Relaxed point defects in Ga2Si2O7 (P21/c)

Each is one defect in a periodic cell, named by the atoms that it adds and removes. Nearby atoms may have rearranged, and its site needn't be the most stable one. Unless it was free, the lattice is the bulk crystal's, which may come from another functional.

O in place of one Ga atom (Ga15O57Si16, charge +2, atomic moments summing to 0.9 μB), loosely relaxed in r2SCAN:
88
Lattice="-8.2912 0 -5.4146 1.1884 -9.4138 -5.3958 -1.1884 -9.4138 5.3958" pbc="T T T"
O -5.773 -12.259 -8.07
O -6.01 -7.31 -7.992
O -7.118 -9.64 -7.813
O -3.668 -11.392 -7.029
O -7.486 -16.074 -6.512
Si -7.596 -10.433 -6.374
O -7.703 -6.677 -6.338
Ga -5.08 -12.383 -6.197
Si -2.667 -10.352 -6.239
O -4.835 -4.826 -6.177
O -6.342 -11.068 -5.573
O -5.332 -7.402 -5.41
O -6.362 -1.962 -5.387
O -1.636 -11.236 -5.263
O -3.569 -9.423 -5.318
Ga -6.303 -15.372 -5.175
O -0.663 -7.673 -5.222
O -7.039 -13.813 -4.713
Ga -6.72 -6.426 -4.708
O -2.429 -14.042 -4.607
O -7.081 -4.641 -4.59
Si -4.473 -8.388 -4.474
Ga -2.006 -6.443 -4.542
O -2.305 -4.637 -4.521
O -4.395 -12.188 -4.373
Si 0.53 -8.401 -4.428
O -4.236 -2.76 -4.383
O -7.961 -16.566 -3.813
O -8.124 -7.473 -3.788
O -3.369 -7.456 -3.67
Si -3.368 -13.227 -3.599
Si -7.969 -13.128 -3.596
Si -7.972 -3.777 -3.608
Si -3.223 -3.744 -3.551
Ga -5.658 -11.031 -3.465
O -5.411 -9.239 -3.471
Ga -5.59 -1.763 -3.502
Ga -0.981 -11.347 -3.413
O -0.095 -9.395 -3.176
O -6.046 -15.944 -2.915
O -6.044 -6.588 -2.75
O -8.779 -14.166 -2.681
O -4.288 -14.232 -2.742
O 0.521 -14.07 -2.67
O -6.971 -12.187 -2.691
O -1.247 -6.636 -2.712
O -2.376 -12.351 -2.62
O -4.198 -4.621 -2.609
O -2.255 -2.77 -2.635
Ga -7.332 -7.798 -2.054
Ga -2.668 -17.164 -1.972
O -7.603 -9.579 -1.942
O -2.783 -9.554 -1.919
Ga -2.645 -7.711 -1.882
Si -0.331 -15.105 -1.797
Si -5.064 -5.694 -1.805
Si -0.324 -5.63 -1.784
O -2.915 -0.113 -1.846
Si -5.079 -15.139 -1.673
O -4.841 -11.378 -1.694
O -0.295 -11.543 -1.611
O -3.963 -16.124 -0.994
O -4.021 -6.676 -1.029
Si -8.496 -10.399 -0.904
Si -3.77 -10.383 -0.94
O -1.303 -4.746 -0.883
Ga -6.188 -12.416 -0.802
O -6.088 -4.884 -0.774
Ga -1.494 -2.945 -0.761
O -1.267 -14.349 -0.727
Ga -1.63 -12.569 -0.661
O -4.652 -9.372 -0.062
O -0.126 -9.425 -0.069
O -6.562 -7.54 -0.133
O -1.928 -7.479 -0.013
O -2.868 -11.338 0.055
O -9.252 -9.366 0.088
Ga -3.289 -6.418 0.78
Si -5.638 -8.497 0.851
Si -0.938 -8.431 0.899
O -0.776 -12.161 1.087
O -0.726 -2.742 1.058
O -4.653 -7.456 1.665
O -6.563 -9.378 1.807
O -1.854 -9.278 1.908
Ga -2.113 -11.074 1.951
O -2.511 -6.637 2.689
O -1.346 -11.313 3.78

O in place of one Ga atom (Ga15O57Si16, charge -2, atomic moments summing to 0.9 μB), loosely relaxed in r2SCAN:
88
Lattice="-8.2912 0 -5.4146 1.1884 -9.4138 -5.3958 -1.1884 -9.4138 5.3958" pbc="T T T"
O -7.048 -7.309 -9.233
O -7.664 -4.671 -8.048
O -6.453 -10.009 -7.817
O -3.697 -11.364 -7.052
O -6.414 -8.873 -6.995
O -7.554 -16.054 -6.464
Si -7.378 -10.313 -6.361
Si -2.653 -10.35 -6.283
O -7.757 -6.713 -6.327
O -4.829 -4.795 -6.27
Ga -5.045 -12.418 -6.173
O -1.635 -11.299 -5.385
O -6.315 -11.172 -5.443
O -0.782 -7.562 -5.449
O -6.386 -1.895 -5.404
O -3.544 -9.435 -5.319
O -5.378 -7.448 -5.31
Ga -6.803 -6.45 -4.776
O -7.114 -13.968 -4.688
O -2.331 -14.014 -4.552
Ga -2.073 -6.424 -4.625
O -7.055 -4.63 -4.639
Ga -6.81 -15.812 -4.539
Si 0.306 -8.382 -4.496
Si -4.465 -8.419 -4.448
O -4.273 -2.751 -4.395
O -4.305 -12.176 -4.346
O -8.143 -7.471 -3.739
O -3.378 -7.455 -3.682
Si -7.984 -13.161 -3.626
Si -3.215 -13.129 -3.555
Si -7.96 -3.783 -3.649
Si -3.23 -3.747 -3.61
Ga -5.635 -11.089 -3.485
Ga -0.852 -11.087 -3.5
O -0.578 -9.295 -3.491
Ga -5.627 -1.727 -3.506
O -5.354 -9.307 -3.443
O -5.793 -15.838 -3.013
O -6.98 -12.194 -2.725
O -2.213 -12.134 -2.709
O -6.062 -6.565 -2.706
O -1.313 -6.562 -2.74
O -4.152 -4.675 -2.685
O -6.923 -2.911 -2.703
O -2.259 -2.769 -2.702
O -3.982 -13.988 -2.466
Ga -2.699 -17.101 -1.914
Si -5.061 -15.057 -1.858
O -7.65 -9.5 -1.917
O -2.874 -9.485 -1.881
Ga -7.386 -7.681 -1.926
Ga -2.617 -7.672 -1.903
O -2.94 -0.083 -1.889
Si -0.323 -15.074 -1.796
Si -5.066 -5.657 -1.792
Si -0.298 -5.68 -1.766
O -4.865 -11.362 -1.676
O -0.122 -11.385 -1.656
O -4.056 -16.087 -1.03
O -4.004 -6.647 -1.026
Si -8.567 -10.349 -0.924
Si -3.822 -10.342 -0.922
O -1.299 -4.762 -0.868
O -1.256 -14.188 -0.84
Ga -6.229 -12.418 -0.82
Ga -1.493 -12.39 -0.792
O -5.949 -4.79 -0.774
Ga -1.484 -2.978 -0.804
O -6.657 -7.543 -0.068
O -0.009 -18.816 -0.008
O -2.845 -11.298 0.009
O -0.091 -9.464 -0.028
O -4.733 -9.382 -0.031
O -1.942 -7.518 0
O -3.501 -14.028 0.813
Ga -3.26 -6.402 0.793
Si -5.669 -8.435 0.885
Si -0.911 -8.436 0.901
O -0.752 -12.146 1.036
O -0.682 -2.716 1.019
O -4.581 -7.467 1.649
Ga -2.092 -11.096 1.902
O -6.514 -9.36 1.867
O -1.833 -9.302 1.896
O -2.512 -6.6 2.683
O -0.638 -4.696 2.654
O -1.317 -11.361 3.716

O in place of one Ga atom (Ga15O57Si16, charge -4, atomic moments summing to 0.9 μB), loosely relaxed in r2SCAN:
88
Lattice="-8.2912 0 -5.4146 1.1884 -9.4138 -5.3958 -1.1884 -9.4138 5.3958" pbc="T T T"
O -7.062 -7.306 -9.238
O -6.47 -10.123 -8
O -3.76 -11.308 -7.001
O -7.555 -16.042 -6.479
Si -7.041 -10.209 -6.473
O -7.764 -6.702 -6.401
Si -2.618 -10.357 -6.283
Ga -5.012 -12.484 -6.135
O -4.715 -14.271 -6.033
O -5.721 -9.182 -5.853
O -6.355 -11.375 -5.408
O -1.622 -11.342 -5.414
O -5.294 -7.169 -5.262
O -6.471 -1.79 -5.347
O -3.328 -9.373 -5.25
Ga -6.879 -6.409 -4.825
O -7.147 -13.991 -4.664
O -7.099 -4.599 -4.746
Ga -6.819 -15.828 -4.551
Si -4.622 -8.546 -4.643
Ga -2.235 -6.452 -4.629
O -2.466 -4.635 -4.574
O -2.271 -14.033 -4.533
Si 0.244 -8.337 -4.505
O -4.252 -12.18 -4.311
O -4.4 -2.701 -4.317
O -8.115 -7.516 -3.819
O -3.503 -7.503 -3.717
Si -7.958 -3.823 -3.653
Si -7.998 -13.156 -3.613
O -0.696 -9.247 -3.567
Si -3.341 -3.708 -3.604
O -5.216 -18.712 -3.464
Si -3.133 -13.11 -3.545
Ga -5.648 -11.12 -3.489
Ga -0.681 -11.045 -3.394
O -5.307 -9.335 -3.376
Ga -6.06 -1.477 -3.286
O -5.781 -15.77 -3.044
O -1.383 -6.568 -2.771
O -7.017 -12.19 -2.696
O -2.129 -12.114 -2.72
O -6.135 -6.498 -2.682
O 0.55 -4.655 -2.664
O -2.285 -2.778 -2.726
O -4.188 -4.641 -2.601
O -6.875 -3.149 -2.641
O -3.909 -13.979 -2.461
Ga -7.412 -7.68 -1.964
Ga -2.694 -7.731 -2.002
Ga -2.74 -17.095 -1.911
Si -5.059 -14.986 -1.886
O -7.707 -9.485 -1.933
O -2.835 -9.54 -1.851
O -2.876 -0.093 -1.896
Si -0.346 -15.085 -1.818
Si -5.086 -5.669 -1.755
Si -0.358 -5.69 -1.809
O -4.901 -11.376 -1.65
O -0.013 -11.381 -1.637
O -4.106 -16.075 -1.071
O -4.023 -6.693 -1.041
O -6.019 -14.121 -0.934
O -1.233 -14.147 -0.883
Si -3.824 -10.379 -0.924
Si -8.637 -10.311 -0.931
O -1.34 -4.776 -0.887
Ga -1.381 -12.324 -0.812
Ga -1.499 -2.99 -0.801
Ga -6.276 -12.342 -0.694
O 0.037 -9.356 -0.306
O -0.117 -18.751 -0.088
O -2.006 -16.879 -0.057
O -4.713 -9.376 -0.055
O -6.68 -7.583 -0.078
O -1.918 -7.521 -0.071
O -2.861 -11.357 -0.006
Si -0.827 -8.482 0.716
Ga -3.215 -6.423 0.76
Si -5.642 -8.432 0.866
O -0.752 -12.144 1.039
O -0.654 -2.73 1.019
O -4.563 -7.444 1.614
O -1.721 -9.375 1.714
Ga -2.122 -11.128 1.874
O -0.674 -4.803 2.533
O -2.518 -6.646 2.69
O -1.353 -11.352 3.704

O in place of one Si atom (Ga16O57Si15, charge +2), loosely relaxed in r2SCAN:
88
Lattice="-8.2912 0 -5.4146 1.1884 -9.4138 -5.3958 -1.1884 -9.4138 5.3958" pbc="T T T"
O -7.084 -9.416 -10.762
O -6.96 -7.412 -9.171
O -5.79 -12.264 -8.021
Ga -6.19 -7.697 -7.369
O -6.482 -9.496 -7.293
O -3.694 -11.351 -7.053
O -7.552 -6.618 -6.517
O -7.622 -16.185 -6.43
Si -2.626 -10.355 -6.302
Si -7.414 -10.346 -6.308
Ga -5.072 -12.299 -6.171
O -4.779 -4.817 -6.238
O -4.708 -14.221 -6.009
O -3.515 -9.315 -5.468
O -6.086 -14.243 -5.443
O -6.436 -11.276 -5.355
O -5.474 -7.482 -5.448
O -6.424 -1.918 -5.376
O -1.671 -11.27 -5.319
Ga -6.708 -15.938 -4.676
O -2.302 -13.997 -4.655
Ga -6.822 -6.377 -4.671
Ga -2.091 -6.431 -4.647
O -7.053 -4.578 -4.605
Si -4.473 -8.425 -4.527
Si 0.271 -8.44 -4.487
O -2.382 -4.638 -4.502
O -4.285 -12.111 -4.384
O -4.331 -2.77 -4.319
O -8.167 -7.424 -3.782
Si -3.231 -13.15 -3.65
O -8.088 -12.882 -3.669
O -3.454 -7.421 -3.715
Si -7.985 -3.762 -3.583
O -5.393 -18.722 -3.498
Ga -5.676 -11.085 -3.517
O -5.384 -9.295 -3.541
O -0.64 -9.278 -3.459
Si -3.303 -3.776 -3.526
Ga -5.673 -1.689 -3.464
Ga -0.916 -11.076 -3.435
O -6.038 -15.996 -2.807
O -4.145 -14.125 -2.77
O -7.191 -12.131 -2.75
O -1.286 -6.589 -2.783
O -1.366 -15.934 -2.694
O -2.258 -12.243 -2.669
O -6.146 -6.563 -2.696
O -8.87 -4.756 -2.7
O -8.454 -14.25 -2.626
O -4.26 -4.659 -2.56
O -2.362 -2.798 -2.598
Ga -7.448 -7.764 -1.974
Ga -2.65 -17.135 -1.935
Si -5.053 -15.069 -1.852
O -7.686 -9.557 -1.939
O -2.942 -9.554 -1.902
Ga -2.624 -7.746 -1.943
Si -0.302 -5.617 -1.896
O -2.836 -0.163 -1.948
Si -5.077 -5.781 -1.782
Si -0.313 -15.089 -1.748
O -4.974 -11.421 -1.682
O -0.159 -11.393 -1.626
O -4.021 -16.08 -1.069
O -4.031 -6.746 -1.026
Si -8.596 -10.382 -0.909
Si -3.844 -10.442 -0.918
O -1.214 -4.746 -0.936
Ga -1.549 -12.44 -0.818
O -1.092 -14.187 -0.658
Ga -6.27 -12.47 -0.676
Ga -1.525 -2.991 -0.689
O -6.585 -7.607 -0.109
O -1.893 -7.465 -0.068
O -1.934 -16.964 -0.045
O -0.064 -9.424 0.009
O -2.827 -11.354 0.054
O -4.708 -9.527 0.068
Ga -3.246 -6.398 0.787
Si -5.624 -8.505 0.888
Si -0.938 -8.414 0.878
O -0.748 -2.741 1.093
O -0.762 -12.113 1.274
O -4.597 -7.47 1.648
O -1.897 -9.181 1.907
Ga -2.432 -10.868 2.166
O -1.43 -11.332 3.773

O in place of one Si atom (Ga16O57Si15, charge +4), loosely relaxed in r2SCAN:
88
Lattice="-8.2912 0 -5.4146 1.1884 -9.4138 -5.3958 -1.1884 -9.4138 5.3958" pbc="T T T"
O -6.893 -7.431 -9.135
O -4.275 -9.168 -8.783
Ga -5.684 -8.062 -7.697
O -6.439 -9.697 -7.52
O -7.72 -5.387 -7.352
O -3.656 -11.38 -7.099
O -7.587 -6.53 -6.492
O -7.51 -15.977 -6.43
Si -7.367 -10.38 -6.393
Si -2.588 -10.385 -6.353
Ga -5.023 -12.404 -6.201
O -4.808 -4.843 -6.171
O -4.876 -14.244 -6.098
O -5.516 -7.61 -5.652
O -8.183 -9.238 -5.614
O -3.519 -9.392 -5.512
O -1.619 -11.288 -5.376
O -6.341 -11.229 -5.434
O -6.356 -1.845 -5.354
Ga -6.796 -15.716 -4.656
O -7.133 -13.709 -4.663
Si -4.525 -8.501 -4.669
O -2.434 -14.053 -4.642
Ga -6.579 -6.389 -4.565
Ga -2.104 -6.424 -4.643
O -7.045 -4.631 -4.642
Si 0.313 -8.424 -4.483
O -2.39 -4.643 -4.533
O -4.272 -12.107 -4.398
O -4.29 -2.748 -4.27
O -3.588 -7.406 -3.886
O -8.016 -7.43 -3.774
O -7.902 -13.074 -3.692
Si -3.244 -13.106 -3.617
Ga -5.647 -11.098 -3.552
O -5.375 -9.302 -3.578
Si -7.959 -3.752 -3.643
Ga -0.845 -11.114 -3.504
O -0.607 -9.302 -3.496
Si -3.231 -3.749 -3.499
Ga -5.678 -1.655 -3.438
O -5.973 -15.886 -2.861
O -7.049 -12.271 -2.844
O -2.203 -12.208 -2.73
O -5.986 -6.561 -2.703
O -6.945 -2.885 -2.679
O -2.172 -2.803 -2.662
O -4.118 -14.001 -2.622
O -1.58 -6.746 -2.617
O -4.106 -4.656 -2.501
Ga -3.047 -7.833 -2.146
Ga -2.634 -17.129 -1.906
O -7.621 -9.491 -1.943
Ga -7.361 -7.687 -1.921
Si -0.324 -15.058 -1.819
Si -5.027 -15.026 -1.807
O -3.012 -9.574 -1.809
O -4.997 -11.425 -1.655
O -0.143 -11.397 -1.674
Si -5.065 -5.642 -1.679
Si -0.947 -6.102 -1.28
O -4.021 -16.094 -1.071
O -4.054 -6.748 -0.96
Ga -1.51 -12.444 -0.869
Si -8.527 -10.335 -0.925
O -1.267 -14.232 -0.819
Si -3.914 -10.467 -0.829
Ga -1.438 -2.906 -0.798
O -1.476 -4.733 -0.666
Ga -6.218 -12.467 -0.605
O -9.461 -9.364 -0.05
O -1.631 -7.209 -0.073
O -1.904 -16.906 0.015
O -2.83 -11.403 0.038
O -6.652 -7.518 -0.036
O -4.832 -9.553 0.137
Si -0.768 -8.391 0.831
Ga -3.244 -6.42 0.835
Si -5.664 -8.422 0.914
O -0.567 -12.08 0.995
O -0.648 -2.689 0.995
O -1.812 -9.268 1.651
O -4.587 -7.454 1.673
Ga -2.057 -11.067 1.931
O -0.655 -4.692 2.616
O -2.458 -6.644 2.663
O -4.024 -9.532 3.446
O -1.259 -11.349 3.694

O in place of one Si atom (Ga16O57Si15, charge -2), loosely relaxed in r2SCAN:
88
Lattice="-8.2912 0 -5.4146 1.1884 -9.4138 -5.3958 -1.1884 -9.4138 5.3958" pbc="T T T"
O -6.897 -7.465 -9.213
O -5.882 -12.314 -7.937
Ga -6.163 -7.715 -7.417
O -6.472 -9.509 -7.301
O -3.72 -11.417 -7.049
O -7.455 -6.537 -6.587
O -7.638 -16.093 -6.454
Si -2.679 -10.43 -6.332
Si -7.394 -10.334 -6.277
O -4.744 -4.769 -6.197
Ga -5.538 -12.793 -5.841
O -3.52 -9.377 -5.45
O -1.676 -11.325 -5.356
O -5.481 -7.558 -5.433
O -6.472 -11.194 -5.251
O -6.405 -1.851 -5.211
O -6.766 -13.904 -5.028
Ga -6.793 -15.646 -4.657
Ga -6.781 -6.379 -4.689
Si 0.387 -8.505 -4.594
Ga -2.034 -6.428 -4.639
O -7.033 -4.584 -4.59
O -2.242 -14 -4.543
Si -4.454 -8.482 -4.509
O -4.401 -12.188 -4.285
O -4.279 -2.739 -4.317
O -3.416 -7.456 -3.753
O -8.149 -7.375 -3.791
Si -3.242 -13.131 -3.607
O -0.529 -9.35 -3.569
Si -7.983 -3.763 -3.591
Si -3.199 -3.758 -3.637
O -5.377 -18.727 -3.48
Ga -0.893 -11.12 -3.457
O -5.282 -9.333 -3.454
O -8.564 -13.131 -3.297
Ga -5.78 -11.098 -3.338
Ga -5.696 -1.727 -3.339
O -4.03 -4.851 -2.823
O -6.042 -15.95 -2.741
O -4.053 -14.175 -2.69
O -2.243 -12.191 -2.676
O -1.321 -6.705 -2.736
O -6.062 -6.541 -2.739
O -2.277 -2.819 -2.65
O -7.121 -11.71 -2.213
O -7.616 -9.364 -1.953
Si -0.298 -5.672 -1.982
Ga -2.665 -17.177 -1.925
Ga -2.654 -7.736 -1.922
Ga -7.408 -7.598 -1.903
Si -4.972 -5.688 -1.85
O -2.885 -0.16 -1.909
Si -5.035 -15.058 -1.789
Si -0.368 -15.095 -1.822
O -2.823 -9.526 -1.848
O -4.711 -11.476 -1.626
O -0.146 -11.38 -1.6
O -4 -6.741 -1.054
O -4.026 -16.124 -1.033
Si -8.378 -10.45 -1.039
O -1.061 -4.701 -0.992
O -1.314 -14.22 -0.888
Si -3.788 -10.379 -0.889
O -5.634 -4.786 -0.767
Ga -1.476 -2.946 -0.76
Ga -6.219 -12.36 -0.709
Ga -1.496 -12.437 -0.72
O -1.88 -16.968 -0.053
O -9.358 -9.419 -0.123
O -0.054 -9.315 -0.065
O -4.771 -9.413 -0.048
O -6.659 -7.481 -0.026
O -1.901 -7.431 -0.02
O -2.782 -11.256 0.089
O -3.463 -14.018 0.751
Ga -3.305 -6.404 0.788
Si -5.699 -8.462 0.878
Si -0.925 -8.381 0.902
O -0.737 -2.756 1.053
O -0.92 -12.241 1.196
O -4.628 -7.477 1.653
O -1.84 -9.25 1.881
O -0.873 -14.466 1.99
Ga -2.172 -11.035 2.026
O -0.652 -4.772 2.618
O -2.535 -6.643 2.66
O -1.372 -11.305 3.757

O in place of one Si atom (Ga16O57Si15, charge -4), loosely relaxed in r2SCAN:
88
Lattice="-8.2912 0 -5.4146 1.1884 -9.4138 -5.3958 -1.1884 -9.4138 5.3958" pbc="T T T"
O -6.971 -7.615 -9.153
O -5.874 -12.283 -8.01
Ga -6.151 -7.791 -7.37
O -6.444 -9.584 -7.317
O -3.762 -11.397 -7.038
O -7.497 -6.662 -6.546
O -7.655 -15.851 -6.252
Si -7.404 -10.374 -6.275
Si -2.676 -10.422 -6.297
O -4.726 -4.722 -6.169
Ga -5.138 -12.506 -6.032
O -8.247 -9.254 -5.473
O -1.654 -11.377 -5.428
O -3.548 -9.445 -5.373
O -5.528 -7.658 -5.383
O -6.386 -11.245 -5.349
O -6.492 -1.775 -5.124
O -6.39 -13.836 -4.718
Ga -6.859 -6.472 -4.673
Si 0.282 -8.551 -4.59
Ga -2.154 -6.471 -4.624
O -7.02 -4.647 -4.577
O -4.188 -12.167 -4.407
Si -4.543 -8.603 -4.432
Ga -7.413 -15.314 -4.267
O -4.355 -2.756 -4.288
O -3.504 -7.535 -3.709
O -8.249 -7.338 -3.732
Si -3.206 -3.756 -3.674
Si -3.173 -13.162 -3.638
O -0.699 -9.376 -3.609
Si -7.974 -3.783 -3.622
Ga -0.867 -11.176 -3.517
O -5.386 -9.527 -3.463
O -5.379 -18.66 -3.411
O -6.326 -13.269 -3.364
Ga -5.957 -11.353 -3.365
Ga -5.752 -1.643 -3.372
O -1.36 -6.711 -2.755
O -6.074 -6.628 -2.751
O -4.013 -4.874 -2.836
O -1.343 -16.053 -2.681
O -6.152 -15.918 -2.72
O -3.931 -14.244 -2.71
O -2.201 -12.214 -2.711
O -2.26 -2.821 -2.723
Si -0.192 -5.719 -2.088
O -7.311 -11.507 -2.009
Ga -2.745 -17.126 -1.913
Si -5.101 -14.969 -1.867
O -7.835 -9.202 -1.923
Ga -2.655 -7.76 -1.902
Si -4.994 -5.723 -1.906
O -2.967 -0.104 -1.871
Si -0.408 -15.028 -1.792
O -2.924 -9.542 -1.795
O -4.825 -11.547 -1.688
O -0.126 -11.34 -1.704
Ga -7.456 -7.487 -1.7
O -4.132 -16.107 -1.054
Si -8.415 -10.447 -1.075
O -4.018 -6.729 -1.056
O -0.981 -4.734 -1.099
O -5.796 -4.774 -0.963
O -1.34 -14.123 -0.9
Si -3.918 -10.447 -0.91
Ga -1.469 -3.001 -0.873
Ga -6.329 -12.344 -0.664
Ga -1.462 -12.325 -0.655
O -4.912 -9.497 -0.057
O -1.943 -16.945 -0.04
O -6.635 -7.461 -0.021
O -1.902 -7.46 -0.034
O -2.991 -11.369 0.062
O -3.481 -14.058 0.743
Ga -3.29 -6.444 0.78
O -3.393 -4.631 0.787
O -0.638 -11.877 0.9
Si -5.738 -8.442 0.861
Si -0.93 -8.413 0.919
O -0.74 -2.825 0.987
O -4.598 -7.512 1.629
O -1.908 -9.306 1.793
Ga -1.96 -11.163 1.883
O -0.553 -14.55 2.09
O -0.64 -4.764 2.634
O -1.419 -11.305 3.716
O -1.218 -9.492 5.292

O in place of one Si atom (Ga16O57Si15, charge -6), loosely relaxed in r2SCAN:
88
Lattice="-8.2912 0 -5.4146 1.1884 -9.4138 -5.3958 -1.1884 -9.4138 5.3958" pbc="T T T"
O -7.217 -7.567 -9.029
O -5.819 -12.295 -8.043
O -6.501 -9.527 -7.476
Ga -6.248 -7.716 -7.464
O -3.74 -11.4 -7.04
O -7.72 -16.19 -6.567
O -7.537 -6.616 -6.48
Si -2.673 -10.432 -6.269
Si -7.364 -10.261 -6.335
O -4.729 -4.79 -6.165
Ga -5.143 -12.434 -6.025
O -6.833 -13.065 -5.509
O -1.67 -11.414 -5.422
O -3.541 -9.443 -5.353
O -6.19 -10.73 -5.34
O -5.545 -7.68 -5.325
O -6.418 -1.841 -5.154
Ga -6.841 -6.466 -4.657
O -2.307 -14.043 -4.578
Si 0.329 -8.594 -4.568
Ga -2.037 -6.541 -4.565
O -2.313 -4.73 -4.589
O -7.031 -4.637 -4.6
O -4.177 -12.082 -4.385
Si -4.537 -8.599 -4.403
O -4.292 -2.795 -4.3
Ga -7.604 -14.815 -4.205
O -6.522 -13.002 -4.042
O -8.218 -7.417 -3.797
O -0.744 -9.458 -3.705
O -3.469 -7.544 -3.699
Si -3.243 -13.144 -3.607
Si -7.965 -3.78 -3.618
Si -3.195 -3.81 -3.628
O -5.309 -18.742 -3.463
Ga -0.898 -11.224 -3.468
Ga -6.035 -11.213 -3.422
Ga -5.699 -1.692 -3.397
O -5.29 -9.443 -3.285
O -4.08 -4.822 -2.751
O -1.432 -15.976 -2.744
O -4.11 -14.181 -2.708
O -2.203 -12.268 -2.689
O -1.396 -6.713 -2.666
O -6.108 -6.558 -2.743
O -2.235 -2.864 -2.7
O -6.004 -16.115 -2.557
O -7.287 -11.677 -2.033
O -7.812 -9.377 -2.047
Ga -2.684 -17.165 -1.925
Ga -2.701 -7.802 -1.882
Si -0.337 -5.666 -1.891
O -2.946 -0.139 -1.855
Si -5.048 -15.105 -1.767
Si -0.357 -15.107 -1.824
O -2.836 -9.606 -1.789
Ga -7.441 -7.639 -1.784
Si -5.05 -5.703 -1.821
O -4.792 -11.563 -1.683
O -0.05 -11.354 -1.682
Si -8.38 -10.531 -1.073
O -4.041 -6.746 -1.058
O -3.981 -16.103 -0.99
O -1.246 -14.182 -0.862
Si -3.789 -10.555 -0.899
O -1.242 -4.852 -0.813
O -5.763 -4.781 -0.782
Ga -1.495 -3.051 -0.817
Ga -6.243 -12.4 -0.686
Ga -1.203 -12.396 -0.531
O -0.087 -9.216 -0.222
O -6.473 -7.707 -0.218
O -1.902 -17.023 -0.064
O -9.368 -9.495 -0.072
O -2.858 -11.51 0.036
O -1.969 -7.479 -0.015
O -4.673 -9.616 0.074
Si -5.645 -8.547 0.824
Ga -3.33 -6.424 0.777
Si -0.96 -8.43 0.876
O -0.535 -11.721 1.003
O -0.724 -2.8 1.013
O -4.615 -7.533 1.632
O -1.918 -9.31 1.803
Ga -1.965 -11.173 1.934
O -0.842 -14.166 2.441
O -0.639 -4.749 2.627
O -1.431 -11.347 3.776

O in place of one Si atom (Ga16O57Si15, charge +1, atomic moments summing to 0.9 μB), loosely relaxed in r2SCAN:
88
Lattice="-8.2912 0 -5.4146 1.1884 -9.4138 -5.3958 -1.1884 -9.4138 5.3958" pbc="T T T"
O -6.931 -7.621 -9.134
O -4.276 -9.274 -8.855
O -5.801 -12.309 -8.008
O -6.433 -9.581 -7.312
Ga -6.105 -7.795 -7.347
O -3.736 -11.336 -7.013
O -7.464 -6.696 -6.544
O -7.701 -16.105 -6.349
Si -2.626 -10.379 -6.26
Si -7.414 -10.347 -6.306
Ga -5.113 -12.314 -6.132
O -4.673 -14.224 -5.93
O -6.118 -14.146 -5.474
O -1.63 -11.356 -5.378
O 1.069 -9.483 -5.411
O -5.44 -7.549 -5.417
O -0.765 -7.53 -5.395
O -6.414 -11.219 -5.333
O -3.484 -9.399 -5.311
O -6.434 -1.882 -5.35
Ga -6.841 -6.446 -4.704
O -2.269 -14.021 -4.623
Ga -2.097 -6.423 -4.588
O -7.023 -4.645 -4.573
Ga -6.927 -15.747 -4.547
Si 0.212 -8.504 -4.482
O -2.433 -4.641 -4.471
O -4.279 -12.122 -4.359
Si -4.45 -8.447 -4.447
O -4.366 -2.762 -4.265
O -7.934 -12.719 -3.765
O -8.166 -7.436 -3.738
O -3.473 -7.393 -3.66
Si -3.212 -13.154 -3.637
Si -7.971 -3.818 -3.587
Ga -0.882 -11.164 -3.5
Ga -5.648 -11.069 -3.492
O -0.704 -9.361 -3.485
Si -3.302 -3.744 -3.484
O -8.557 -14.745 -3.401
O -5.371 -9.286 -3.449
Ga -5.716 -1.662 -3.411
O -6.047 -15.986 -2.771
O -7.175 -12.014 -2.795
O -1.267 -6.698 -2.769
O -1.386 -15.984 -2.673
O -4.119 -14.133 -2.748
O -2.244 -12.222 -2.681
O -6.163 -6.52 -2.637
O -2.321 -2.748 -2.626
O -4.219 -4.63 -2.477
Si -0.082 -5.745 -2.115
Ga -2.706 -17.125 -1.887
O -7.679 -9.459 -1.861
Ga -7.482 -7.661 -1.857
Ga -2.612 -7.723 -1.882
O -2.921 -0.106 -1.881
Si -5.066 -15.044 -1.83
O -2.963 -9.51 -1.817
Si -0.385 -15.065 -1.746
O -0.125 -11.398 -1.656
Si -5.074 -5.759 -1.739
O -4.965 -11.405 -1.643
O -0.812 -4.644 -1.243
O -4.058 -16.058 -1.017
O -4.045 -6.744 -0.984
O -6.023 -14.17 -0.895
Si -8.595 -10.358 -0.919
Si -3.897 -10.385 -0.864
Ga -1.517 -12.368 -0.794
Ga -1.431 -3.007 -0.802
O -1.232 -14.148 -0.746
Ga -6.261 -12.413 -0.638
O -0.051 -9.332 -0.074
O -6.701 -7.49 -0.012
O -1.89 -7.419 -0.018
O -2.875 -11.339 0.058
O -4.832 -9.478 0.069
Ga -3.29 -6.435 0.84
Si -5.731 -8.439 0.914
Si -0.936 -8.41 0.895
O -0.718 -2.817 1.033
O -0.683 -11.904 1.081
O -4.656 -7.458 1.685
O -1.894 -9.248 1.86
Ga -2.189 -11.03 2.001
O -0.621 -4.776 2.7
O -1.328 -11.35 3.701
